Relaxed structures: Fm-3m Ir(110) on P3121 Te(10-10)

8 cells of Ir(110) on 3 of Te(10-10), with [001] along [1-21-3]; the film is strained by +0.9% and −4.9% in the plane and +1.8% along its normal. The learned potential PET-MAD placed the film on the substrate, for up to three pairs of terminations. DFT then relaxed up to 6 Å on each side of the interface, with the rest of the substrate held and the rest of the film rigid, and the same atoms of each slab alone.

The interface (Ir72Te54), relaxed in r2SCAN+rVV10:
126
Lattice="4.4666 5.9503 0 -8.9331 5.9503 0 0 0 48" pbc="T T F"
Te -6.184 5.838 6.833
Te -1.718 5.838 6.833
Te 2.749 5.838 6.833
Te 1.069 1.902 7.746
Te -3.398 7.852 7.746
Te 1.069 7.852 7.746
Te -1.65 3.876 8.858
Te 2.817 3.876 8.858
Te -1.65 9.826 8.858
Te -8.361 5.936 10.754
Te -3.894 5.936 10.754
Te 0.573 5.936 10.754
Te -1.185 1.983 11.767
Te -5.651 7.934 11.767
Te -1.185 7.934 11.767
Te -3.874 3.967 12.793
Te 0.592 3.967 12.793
Te -3.874 9.917 12.793
Te -6.107 5.95 14.609
Te -1.641 5.95 14.609
Te 2.826 5.95 14.609
Te 1.048 1.983 15.635
Te -3.418 7.934 15.635
Te 1.048 7.934 15.635
Te -1.641 3.967 16.661
Te 2.826 3.967 16.661
Te -1.641 9.917 16.661
Te -8.341 5.95 18.477
Te -3.874 5.95 18.477
Te 0.592 5.95 18.477
Te -1.185 1.983 19.503
Te -5.651 7.934 19.503
Te -1.185 7.934 19.503
Te -3.874 3.967 20.529
Te 0.592 3.967 20.529
Te -3.874 9.917 20.529
Te -6.107 5.95 22.345
Te -1.641 5.95 22.345
Te 2.826 5.95 22.345
Te 1.048 1.983 23.371
Te -3.418 7.934 23.371
Te 1.048 7.934 23.371
Te -1.603 3.901 24.428
Te 2.75 4.02 24.359
Te -5.936 4.353 24.6
Te -4.266 6.602 25.64
Te -0.548 7.033 26.456
Te -0.557 1.933 26.584
Te -6.274 8.618 28.097
Te -4.4 11.071 28.068
Te -2.198 3.296 28.394
Te 0.884 5.682 28.523
Te -2.334 7.909 28.462
Te -5.143 5.278 28.769
Ir -0.801 4.57 30.21
Ir -3.03 6.093 30.216
Ir 1.468 7.567 30.239
Ir -3.016 10.576 30.219
Ir 1.42 3.085 30.292
Ir 3.713 6.086 30.295
Ir -5.32 7.549 30.252
Ir -0.796 9.043 30.263
Ir -0.797 2.363 31.611
Ir -3.013 3.843 31.621
Ir 1.453 5.329 31.635
Ir -7.507 6.822 31.648
Ir -0.817 6.821 31.602
Ir -3.025 8.311 31.621
Ir -5.263 9.796 31.619
Ir -5.258 5.331 31.695
Ir 1.445 3.106 33.004
Ir -0.786 4.588 32.987
Ir -3.023 6.086 32.989
Ir 3.664 6.078 33
Ir -5.253 7.572 32.98
Ir 1.432 7.562 32.983
Ir -0.8 9.043 33.001
Ir -3.032 10.534 32.986
Ir -0.792 2.358 34.374
Ir -3.026 3.846 34.367
Ir -5.262 5.335 34.379
Ir 1.435 5.337 34.383
Ir -7.502 6.821 34.386
Ir -0.795 6.818 34.368
Ir -3.028 8.309 34.387
Ir -5.259 9.797 34.38
Ir 1.437 3.103 35.764
Ir -0.796 4.59 35.764
Ir -3.03 6.078 35.764
Ir 3.67 6.078 35.764
Ir -5.263 7.566 35.764
Ir 1.437 7.566 35.764
Ir -0.796 9.053 35.764
Ir -3.03 10.541 35.764
Ir -0.798 2.359 37.098
Ir -3.031 3.846 37.098
Ir -5.264 5.334 37.098
Ir 1.436 5.334 37.098
Ir -7.497 6.822 37.098
Ir -0.798 6.822 37.098
Ir -3.031 8.309 37.098
Ir -5.264 9.797 37.098
Ir 1.438 3.103 38.495
Ir -0.795 4.59 38.495
Ir -3.028 6.078 38.495
Ir 3.672 6.078 38.495
Ir -5.262 7.565 38.495
Ir 1.438 7.565 38.495
Ir -0.795 9.053 38.495
Ir -3.028 10.541 38.495
Ir -0.794 2.358 39.906
Ir -3.027 3.846 39.906
Ir -5.26 5.334 39.906
Ir 1.44 5.334 39.906
Ir -7.494 6.821 39.906
Ir -0.794 6.821 39.906
Ir -3.027 8.309 39.906
Ir -5.26 9.796 39.906
Ir 1.442 3.101 41.151
Ir -0.791 4.589 41.151
Ir -3.025 6.076 41.151
Ir 3.675 6.076 41.151
Ir -5.258 7.564 41.151
Ir 1.442 7.564 41.151
Ir -0.791 9.052 41.151
Ir -3.024 10.539 41.151

The strained slab of Fm-3m Ir(110) alone (Ir72), relaxed in r2SCAN+rVV10:
72
Lattice="4.4666 5.9503 0 -8.9331 5.9503 0 0 0 24" pbc="T T F"
Ir 1.427 3.102 6.596
Ir -0.806 4.589 6.596
Ir -3.04 6.077 6.596
Ir 3.66 6.077 6.596
Ir -5.273 7.564 6.596
Ir 1.427 7.564 6.596
Ir -0.807 9.052 6.596
Ir -3.04 10.54 6.596
Ir -0.806 2.358 7.85
Ir -5.273 5.333 7.85
Ir -7.506 6.82 7.85
Ir -3.04 8.308 7.85
Ir -3.039 3.845 7.85
Ir 1.427 5.333 7.85
Ir -0.806 6.821 7.85
Ir -5.273 9.796 7.85
Ir 1.426 3.102 9.266
Ir -0.807 4.59 9.266
Ir -3.04 6.077 9.266
Ir 3.659 6.077 9.266
Ir -5.274 7.565 9.266
Ir 1.426 7.565 9.266
Ir -0.807 9.052 9.266
Ir -3.04 10.54 9.266
Ir -0.807 2.359 10.64
Ir -3.041 3.846 10.64
Ir -5.274 5.334 10.64
Ir 1.426 5.334 10.64
Ir -7.507 6.821 10.64
Ir -0.807 6.822 10.64
Ir -3.041 8.309 10.64
Ir -5.274 9.797 10.64
Ir 1.426 3.103 12.009
Ir -0.808 4.59 12.009
Ir -3.041 6.078 12.009
Ir 3.659 6.078 12.009
Ir -5.274 7.566 12.009
Ir 1.426 7.566 12.009
Ir -0.808 9.053 12.009
Ir -3.041 10.541 12.009
Ir -0.809 2.359 13.344
Ir -3.042 3.846 13.344
Ir -5.276 5.334 13.344
Ir 1.424 5.334 13.344
Ir -7.509 6.822 13.344
Ir -0.809 6.822 13.344
Ir -3.042 8.309 13.344
Ir -5.276 9.797 13.344
Ir 1.427 3.103 14.741
Ir -0.806 4.59 14.741
Ir -3.04 6.078 14.741
Ir 3.66 6.078 14.741
Ir -5.273 7.565 14.741
Ir 1.427 7.565 14.741
Ir -0.806 9.053 14.741
Ir -3.04 10.541 14.741
Ir -0.805 2.358 16.151
Ir -3.038 3.846 16.151
Ir -5.272 5.334 16.151
Ir 1.428 5.334 16.151
Ir -7.505 6.821 16.151
Ir -0.805 6.821 16.151
Ir -3.038 8.309 16.151
Ir -5.272 9.796 16.151
Ir 1.431 3.101 17.397
Ir -0.803 4.589 17.397
Ir -3.036 6.076 17.397
Ir 3.664 6.076 17.397
Ir -5.269 7.564 17.397
Ir 1.431 7.564 17.397
Ir -0.802 9.052 17.397
Ir -3.036 10.539 17.397
